Relaxed surfaces of La2Al4O9 (Pbam)

Miller indices refer to the conventional cell with roughly a = 7.7 Å, b = 8.5 Å, c = 5.7 Å. A slab's termination, or an adsorbate's site, needn't be the most stable one. Unless it was free, the lattice is the bulk crystal's, which may come from another functional.

A (111) slab (24 Al, 12 La and 54 O atoms), relaxed in r2SCAN with the first 36 atoms held:
90
Lattice="9.5101 0 0 3.3765 9.5495 0 0 0 28.7241" pbc="T T F"
O 6.605 0.21 12.061
O 9.412 6.975 12.078
La 7.047 7.288 12.257
La 1.844 0.967 12.466
O 8.989 1.281 12.646
O 11.796 8.045 12.663
O 4.233 1.753 12.902
Al 3.571 6.937 13.147
O 5.353 4.344 13.244
Al 3.631 3.605 13.326
Al 10.074 8.379 13.326
O 1.816 2.997 13.543
La 10.114 5.096 13.657
O 2.969 5.418 13.822
O 8.26 8.53 13.954
O 7.724 5.891 14.077
Al 8.386 1.544 14.287
O 7.512 3.043 14.362
Al 6.638 4.542 14.437
O 4.445 7.818 14.362
O 7.3 0.196 14.647
O 10.141 7.106 14.77
O 2.546 0.669 14.902
La 4.911 0.99 15.067
O 3.698 3.09 15.181
Al 1.883 2.482 15.398
Al 8.326 7.257 15.398
O 9.672 1.743 15.48
Al 5.32 8.699 15.577
O 10.791 4.334 15.822
O 6.036 4.806 16.078
O 6.605 7.591 16.062
La 3.67 5.119 16.258
La 11.354 8.348 16.467
O 8.989 8.661 16.647
O 8.419 5.876 16.663
O 4.309 0.867 8.389
La 4.692 3.015 8.434
O 5.02 9.385 8.562
O 5.764 5.125 8.702
O 2.955 4.36 8.945
O 8.856 5.984 9.247
Al 6.701 9.272 9.24
Al 7.165 5.882 9.426
La 4.094 7.002 9.446
Al 0.624 0.731 9.621
O 6.57 7.525 9.651
O 8.389 0.96 9.851
O 11.324 7.563 10.085
O 1.314 2.219 10.317
Al 2.151 3.822 10.391
Al 10.012 6.411 10.483
O 5.784 2.695 10.736
O 3.995 9.038 10.916
O 3.784 0.147 10.951
La 8.244 2.884 11.101
O 10.372 4.749 11.107
O 6.964 5.092 11.087
Al 11.626 9.08 11.181
Al 5.163 1.159 11.545
O 3.539 3.892 11.494
Al 5.27 4.517 11.483
O 4.635 6.383 11.701
O 4.256 9.253 17.023
Al 9.754 1.57 17.241
O 1.976 2.194 17.23
Al 9.861 4.928 17.179
Al 6.775 6.556 17.543
O 8.06 0.995 17.637
O 4.653 1.338 17.617
La 6.781 3.203 17.623
O 11.241 5.94 17.773
O 4.896 6.598 17.808
O 9.241 3.392 17.989
Al 8.389 9.225 18.241
Al 3.363 2.265 18.333
O 4.201 3.868 18.407
O 7.076 8.074 18.639
O 6.636 5.127 18.874
Al 4.89 5.356 19.103
O 11.831 8.111 19.074
Al 7.86 0.205 19.298
La 4.797 8.634 19.278
O 6.168 0.103 19.477
Al 11.7 6.365 19.484
O 2.559 1.727 19.779
O 9.261 0.962 20.022
O 3.871 6.252 20.162
La 10.332 3.072 20.29
O 10.716 5.219 20.335

A (111) slab (24 Al, 12 La and 54 O atoms), relaxed in r2SCAN with the first 32 atoms held:
90
Lattice="9.5101 0 0 3.3765 9.5495 0 0 0 27.4338" pbc="T T F"
La 7.047 7.288 11.612
La 1.844 0.967 11.821
O 8.989 1.281 12.001
O 11.796 8.045 12.017
O 4.233 1.753 12.257
Al 3.571 6.937 12.502
O 5.353 4.344 12.599
Al 3.631 3.605 12.681
Al 10.074 8.379 12.681
O 1.816 2.997 12.897
La 10.114 5.096 13.012
O 2.969 5.418 13.177
O 8.26 8.53 13.309
O 7.724 5.891 13.432
Al 8.386 1.544 13.642
O 7.512 3.043 13.717
O 4.445 7.818 13.717
Al 6.638 4.542 13.792
O 7.3 0.196 14.001
O 10.141 7.106 14.125
O 2.546 0.669 14.257
La 4.911 0.99 14.422
O 3.698 3.09 14.536
O 9.672 1.743 14.835
Al 1.883 2.482 14.752
Al 8.326 7.257 14.752
Al 5.32 8.699 14.932
O 10.791 4.334 15.177
O 6.036 4.806 15.433
O 6.605 7.591 15.416
La 3.67 5.119 15.613
La 11.354 8.348 15.822
O 2.056 0.518 7.725
La 5.024 3.184 7.968
O 7.254 3.999 8.093
O 2.94 4.378 8.211
O 6.144 7.281 8.481
Al 7.042 5.677 8.796
La 3.75 6.777 8.792
Al 0.785 0.913 8.858
O 8.58 6.487 8.88
Al 6.166 8.963 8.869
O 5.233 5.075 9.049
O 8.573 0.832 9.215
O 11.251 7.705 9.489
O 1.269 2.36 9.744
Al 2.168 3.898 9.707
O 5.8 2.361 9.899
Al 9.918 6.589 9.923
O 4.604 9.046 9.909
O 3.886 0.017 10.128
La 8.183 3.037 10.103
O 10.43 4.935 10.351
Al 11.52 9.196 10.575
O 7.018 5.123 10.654
O 3.544 3.932 10.849
Al 5.134 1.069 10.886
Al 5.191 4.795 10.865
O 4.608 6.525 11.126
O 6.547 0.106 11.29
O 9.376 7.056 11.53
O 9.024 8.58 15.903
O 8.478 5.981 16.144
O 4.283 9.111 16.308
Al 9.89 5.017 16.548
Al 9.834 1.292 16.569
O 1.971 2.155 16.585
O 8.007 0.964 16.78
Al 6.881 6.441 16.858
O 4.594 1.152 17.083
La 6.841 3.05 17.331
O 11.138 6.07 17.306
O 9.225 3.726 17.535
O 4.287 6.591 17.524
Al 8.483 9.047 17.511
Al 3.346 2.189 17.727
O 4.245 3.727 17.69
O 7.15 7.932 17.945
O 6.452 5.255 18.219
O 9.791 1.012 18.385
Al 7.982 0.41 18.638
Al 4.729 5.174 18.576
Al 2.725 6.673 18.564
La 5.141 8.86 18.641
O 9.821 9.15 18.554
O 12.257 8.356 18.953
O 2.574 1.709 19.223
O 7.771 2.088 19.341
La 10 2.903 19.466
O 3.458 5.569 19.709

A (021) slab (32 Al, 16 La and 72 O atoms), relaxed in r2SCAN with the first 60 atoms held:
120
Lattice="7.6375 0 0 0 14.1041 0 0 0 31.2511" pbc="T T F"
O 1.172 5.254 12.599
O 2.647 12.306 12.599
O 4.606 0.173 12.88
Al 4.907 1.915 12.851
O 6.85 7.225 12.88
Al 6.549 8.967 12.851
Al 0 3.819 13.126
Al 3.819 10.871 13.126
O 0.787 0.493 13.312
O 3.031 7.545 13.312
O 6.508 2.357 13.449
La 4.956 5.872 13.433
O 4.948 9.409 13.449
La 6.5 12.924 13.433
O 3.819 2.721 13.939
O 0 9.773 13.939
O 1.13 3.084 14.429
La 1.137 6.622 14.445
O 2.689 10.136 14.429
La 2.682 13.674 14.445
O 6.85 4.949 14.566
O 4.606 12.001 14.566
Al 0 1.623 14.752
Al 3.819 8.675 14.752
Al 2.73 3.526 15.027
O 3.031 5.269 14.998
Al 1.088 10.578 15.027
O 0.787 12.321 14.998
O 6.466 0.187 15.279
O 4.99 7.239 15.279
O 1.172 0.701 15.972
O 2.647 7.753 15.972
Al 6.549 4.414 16.224
Al 4.907 11.466 16.224
O 6.85 2.671 16.253
O 4.606 9.723 16.253
Al 3.819 6.317 16.499
Al 0 13.369 16.499
O 3.031 2.991 16.685
O 0.787 10.043 16.685
La 4.956 1.318 16.806
O 4.948 4.856 16.822
La 6.5 8.37 16.806
O 6.508 11.908 16.822
O 0 5.219 17.312
O 3.819 12.271 17.312
La 1.137 2.068 17.818
O 2.689 5.583 17.802
La 2.682 9.12 17.818
O 1.13 12.635 17.802
O 6.85 0.395 17.939
O 4.606 7.447 17.939
Al 3.819 4.121 18.126
Al 0 11.173 18.126
O 3.031 0.715 18.371
Al 1.088 6.025 18.4
O 0.787 7.767 18.371
Al 2.73 13.077 18.4
O 4.99 2.686 18.652
O 6.466 9.738 18.652
O 5.735 1.214 9.139
O 2.973 2.419 9.097
O 5.722 8.266 9.139
O 0.845 9.471 9.097
O 4.785 4.957 9.305
O 6.671 12.009 9.305
Al 5.251 6.618 9.719
Al 6.205 13.67 9.719
Al 3.943 1.181 9.873
La 6.408 3.35 9.889
Al 7.513 8.233 9.873
La 5.049 10.402 9.889
O 7.04 6.394 9.965
O 4.416 13.446 9.965
La 2.836 4.024 10.457
La 0.983 11.076 10.457
O 4.095 6.902 11.013
O 7.362 13.954 11.013
O 2.603 0.491 11.073
O 1.215 7.543 11.073
O 4.588 2.443 11.188
O 6.868 9.495 11.188
O 0.726 2.733 11.34
O 3.093 9.786 11.34
Al 0.972 0.97 11.622
Al 0.029 6.188 11.619
Al 2.846 8.022 11.622
Al 3.79 13.24 11.619
O 6.498 4.695 11.892
O 4.959 11.747 11.892
O 2.679 3.245 19.359
O 1.14 10.297 19.359
Al 3.847 1.752 19.632
Al 4.791 6.97 19.629
Al 7.609 8.804 19.632
Al 6.665 14.022 19.629
O 4.545 5.206 19.911
O 6.911 12.259 19.911
O 0.77 5.497 20.063
O 3.049 12.549 20.063
O 5.034 0.396 20.178
O 0.276 1.038 20.238
O 6.422 7.449 20.178
O 3.543 8.09 20.238
La 6.655 3.916 20.794
La 4.801 10.968 20.794
O 3.222 1.546 21.286
O 0.597 8.598 21.286
La 2.589 4.59 21.362
Al 0.124 6.759 21.378
La 1.23 11.642 21.362
Al 3.695 13.811 21.378
Al 1.432 1.322 21.532
Al 2.386 8.374 21.532
O 0.966 2.983 21.946
O 2.852 10.035 21.946
O 1.916 6.726 22.112
O 1.903 13.778 22.112
O 6.792 5.521 22.154
O 4.664 12.573 22.154

A (201) slab (32 Al, 16 La and 72 O atoms), relaxed in r2SCAN with the first 48 atoms held:
120
Lattice="8.3954 0 0 0 13.6666 0 0 0 28.0299" pbc="T T F"
Al 0 1.647 11.668
Al 4.198 8.481 11.668
La 1.469 6.629 11.791
O 3.766 6.61 11.82
O 0.432 13.443 11.82
La 2.729 13.462 11.791
O 6.565 1.166 12.293
O 6.028 7.999 12.293
O 4.198 2.781 12.432
O 0 9.614 12.432
O 1.83 4.396 12.571
O 2.368 11.229 12.571
O 7.964 5.785 13.043
O 4.629 12.618 13.043
La 5.667 5.766 13.072
La 6.926 12.599 13.072
Al 0 3.914 13.195
Al 4.198 10.747 13.195
Al 5.551 2.172 13.334
Al 7.042 9.006 13.334
O 0.61 2.149 13.368
O 3.587 8.983 13.368
O 6.565 3.516 13.876
O 6.028 10.349 13.876
O 1.83 6.745 14.154
O 2.368 13.578 14.154
Al 1.354 1.255 14.696
O 4.808 1.278 14.662
Al 2.844 8.088 14.696
O 7.785 8.111 14.662
Al 0 6.346 14.835
Al 4.198 13.18 14.835
O 0.432 4.475 14.987
La 2.729 4.495 14.958
La 1.469 11.328 14.958
O 3.766 11.309 14.987
O 6.565 5.865 15.459
O 6.028 12.698 15.459
O 0 0.646 15.598
O 4.198 7.48 15.598
O 2.368 2.262 15.737
O 1.83 9.095 15.737
La 6.926 3.632 16.239
O 4.629 3.651 16.21
La 5.667 10.465 16.239
O 7.964 10.484 16.21
Al 4.198 1.78 16.362
Al 0 8.613 16.362
O 1.422 3.86 7.871
O 2.776 10.693 7.871
La 1.586 1.761 8.438
O 4.601 5.38 8.371
La 2.612 8.594 8.438
O 7.992 12.213 8.371
O 3.924 2.06 8.537
O 0.274 8.893 8.537
Al 4.477 3.718 8.821
Al 8.116 10.551 8.821
Al 1.631 4.991 9.1
Al 2.567 11.825 9.1
O 6.1 3.227 9.368
O 2.394 6.504 9.437
O 6.493 10.06 9.368
O 1.804 13.337 9.437
La 5.69 0.938 9.82
O 7.939 1.069 9.819
O 0.052 5.442 9.807
La 6.903 7.771 9.82
O 4.654 7.903 9.819
O 4.146 12.276 9.807
Al 4.18 6.107 9.979
Al 0.018 12.94 9.979
O 3.154 4.231 10.12
O 1.044 11.064 10.12
Al 7.105 4.357 10.256
Al 5.488 11.191 10.256
O 5.901 5.58 10.718
O 6.692 12.413 10.718
O 1.792 1.979 10.952
O 2.406 8.812 10.952
O 7.847 3.405 11.515
O 4.746 10.238 11.515
Al 2.758 3.292 11.588
Al 1.44 10.126 11.588
Al 6.955 0.135 16.442
Al 5.638 6.968 16.442
O 3.649 0.022 16.515
O 0.548 6.855 16.515
O 5.99 1.448 17.078
O 6.603 8.281 17.078
O 2.495 4.681 17.312
O 1.703 11.514 17.312
Al 1.29 5.903 17.774
Al 2.907 12.736 17.774
O 5.241 6.03 17.91
O 7.352 12.863 17.91
Al 4.216 4.154 18.05
Al 8.377 10.987 18.05
O 3.742 2.358 18.211
La 1.493 2.489 18.209
O 8.344 4.818 18.223
O 0.456 9.191 18.211
La 2.705 9.322 18.209
O 4.249 11.651 18.223
O 6.002 3.756 18.593
O 6.591 10.589 18.593
O 1.902 0.2 18.662
O 2.295 7.033 18.662
Al 6.765 5.269 18.93
Al 5.828 12.102 18.93
Al 3.919 6.542 19.209
Al 0.279 13.375 19.209
O 8.122 1.367 19.492
O 4.471 8.201 19.492
La 5.783 1.666 19.592
La 6.81 8.5 19.592
O 3.795 4.88 19.659
O 0.403 11.714 19.659
O 6.974 6.4 20.158
O 5.619 13.234 20.158

A (121) slab (32 Al, 16 La and 72 O atoms), relaxed in r2SCAN with the first 50 atoms held:
120
Lattice="9.5101 0 0 -2.7571 12.3824 0 0 0 27.8261" pbc="T T F"
Al 7.008 3.213 11.65
O 5.193 2.568 11.658
Al 5.569 9.345 11.704
O -0.781 3.939 11.811
La 0.913 7.044 11.828
O -1.591 11.943 11.798
Al 2.253 0.953 11.893
O 3.165 12.308 12.192
Al 2.562 10.652 12.34
O 1.379 2.347 12.448
La 3.98 4.518 12.445
O 3.848 9.447 12.441
La 8.287 0.177 12.452
O 5.662 7.63 12.456
Al 6.948 6.425 12.556
O 6.345 4.769 12.704
Al 0.504 3.742 13.004
O 3.538 0.756 13.086
O 1.591 5.134 13.099
La -0.913 10.032 13.069
Al 5.26 1.481 13.247
O 7.075 2.127 13.239
Al 3.941 7.732 13.192
O 6.232 10.271 13.34
O 1.476 10.635 13.735
O 2.126 7.672 13.835
O 7.822 6.866 13.991
O 4.008 6.06 14.147
O 4.657 3.097 14.247
O -0.098 3.461 14.642
O -0.941 11.605 14.743
Al 0.874 12.25 14.735
Al 2.193 6 14.79
O 5.353 0.594 14.896
La 7.047 3.699 14.913
O 4.543 8.598 14.883
Al 5.629 9.99 14.979
O -0.212 8.963 15.278
Al -0.814 7.307 15.426
La 0.604 1.173 15.53
O 2.286 4.285 15.542
O 0.471 6.102 15.526
La 2.154 9.214 15.537
O 4.755 11.384 15.534
Al 3.571 3.08 15.642
O 2.969 1.424 15.79
Al 6.638 0.396 16.089
O 7.724 1.789 16.185
La 5.22 6.687 16.154
O 6.915 9.793 16.172
O 2.366 1.394 7.65
O 7.238 0.632 8.395
O -0.653 5.905 8.51
La 2.214 3.323 8.568
O 2.66 6.77 8.605
O 6.777 9.927 8.57
La 4.615 10.589 8.561
O 4.573 3.272 8.774
Al 2.042 0.322 8.95
Al 0.938 6.625 8.88
O -0.106 3.031 9.056
Al 5.666 4.489 9.144
Al 8.556 1.475 9.241
O 0.319 0.24 9.324
O 5.292 6.12 9.288
La 7.313 7.766 9.306
O 2.353 10.941 9.251
O 0.471 8.265 9.402
O -0.437 11.025 9.404
Al 0.952 9.977 9.742
La 5.364 1.017 9.783
Al 3.907 7.119 9.82
O 7.075 4.103 9.978
Al -0.635 4.578 9.954
O 4.814 8.615 9.973
Al -2.217 10.902 10.081
O 1.064 5.312 10.183
O 2.84 1.282 10.25
O 7.634 1.657 10.757
O 5.502 11.01 10.773
O 7.381 9.358 11.108
O -1.403 6.6 11.236
O 3.331 6.768 11.5
O 1.197 9.788 11.476
Al 0.49 4.357 16.07
Al -0.939 10.428 16.231
O 2.875 6.866 16.6
O 4.845 3.709 16.731
O 0.799 11.045 16.657
O 7.59 7.255 16.858
O 8.318 4.427 16.963
O 0.776 2.941 17.303
O -1.472 12.221 17.438
O 6.029 0.182 17.764
O 5.116 8.284 17.778
Al 6.83 8.983 17.947
Al 8.5 2.92 18.02
O -0.945 9.581 18.007
La 3.63 0.743 18.089
O 1.944 8.96 18.127
Al 2.424 7.261 18.276
Al 0.652 10.102 18.279
Al 5.24 3.767 18.425
Al 6.665 11.999 18.41
O 8.644 1.122 18.708
O 6.689 2.772 18.748
O 5.596 5.488 18.719
La -1.27 6.072 18.765
O 1.139 6.156 18.755
O 6.011 10.508 18.822
Al 6.895 1.054 19.094
O 3.831 2.925 19.138
Al 5.222 7.168 19.198
La 1.736 4.057 19.306
La 3.638 10.372 19.442
O 1.198 11.273 19.403
O -0.425 3.869 19.496
O 6.824 7.819 19.537
O 3.556 7.314 19.663
O 3.905 12.302 20.35
